Computed properties of Ba2ZrS2Te2 (I4/mmm)

The starting structure is a guess, made by putting other elements into another crystal's structure, and relaxing or resizing it with learned potentials.

HSE06: hybrid DFT (VASP), gave the structure
r2SCAN: meta-GGA DFT (VASP), relaxed for itself
SevenNet-0: machine-learned potential, relaxed for itself
LAK: meta-GGA DFT (VASP), at the HSE06 geometry

Computing times, on virtual CPUs of a shared AMD EPYC server
Method | k-points | One run
HSE06 (VASP) | 3×3×3 | 6.1 min on 8 CPUs
r2SCAN (VASP) | 5×5×5 | 5.3 min on 1 CPU
LAK (VASP) | 5×5×5 | 8.1 min on 1 CPU
mBEEF (VASP) | 5×5×5 | 3.2 min on 2 CPUs
PBE0-1/3 (VASP) | 3×3×3 | 4.9 min on 6 CPUs
SevenNet-0 | n/a | under 1 s on 1 CPU
One run is the wall time to compute the 7-atom cell from scratch, at fixed geometry with those k-points, plus any analysis of its bands, orbitals and charges, which differs between methods. Semilocal runs correct the energies, forces and stresses of HSE06 (VASP) for a coarse k-mesh, and a single run's time leaves them out.

Spin-orbit coupling is left out of the properties listed below, though the crystal holds Te. The formation energy's elemental references include the S8 molecule. The HSE06 k-mesh is coarse, which can put its gap about 0.05 eV off.

The crystal is tetragonal, I4/mmm (No. 139), with a = 5.027 Å, c = 17.475 Å. Its sites are S 4c (0, 1/2, 0); Zr 2a (0, 0, 0); Te 4e (0, 0, 0.1673); Ba 4e (0, 0, 0.3690). Zr has 4 S at 2.51 and 2 Te at 2.92 Å.

Property | Method and value
Band gap (eV) | HSE06 gives 0.61, r2SCAN gives 0.29, LAK gives 0.43
Formation energy (eV/atom) | HSE06 gives −1.945, r2SCAN gives −2.037, SevenNet-0 gives −1.754
Volume per atom (Å³) | HSE06 gives 31.54, r2SCAN gives 31.93, SevenNet-0 gives 32.35
Bulk modulus (GPa) | SevenNet-0 gives 38
Harmonic-mean electron mass (m_e) | LAK gives 0.323
Harmonic-mean hole mass (m_e) | LAK gives 0.34
Shear modulus (GPa) | SevenNet-0 gives 13
Debye temperature from elasticity (K) | SevenNet-0 gives 169

In HSE06 the valence edge is mainly Te p and S p; the conduction edge is mainly Zr d. PBE0-1/3 typically makes a semiconductor's gap 1.1 eV too wide. The hybrid PBE0-1/3 in the program VASP disagrees on the band gap, giving 1.71 eV. PBEsol in the program VASP disagrees on the Debye temperature from elasticity, giving 225 K.

At 0 K, PBEsol in the program VASP finds no imaginary vibration at the zone centre.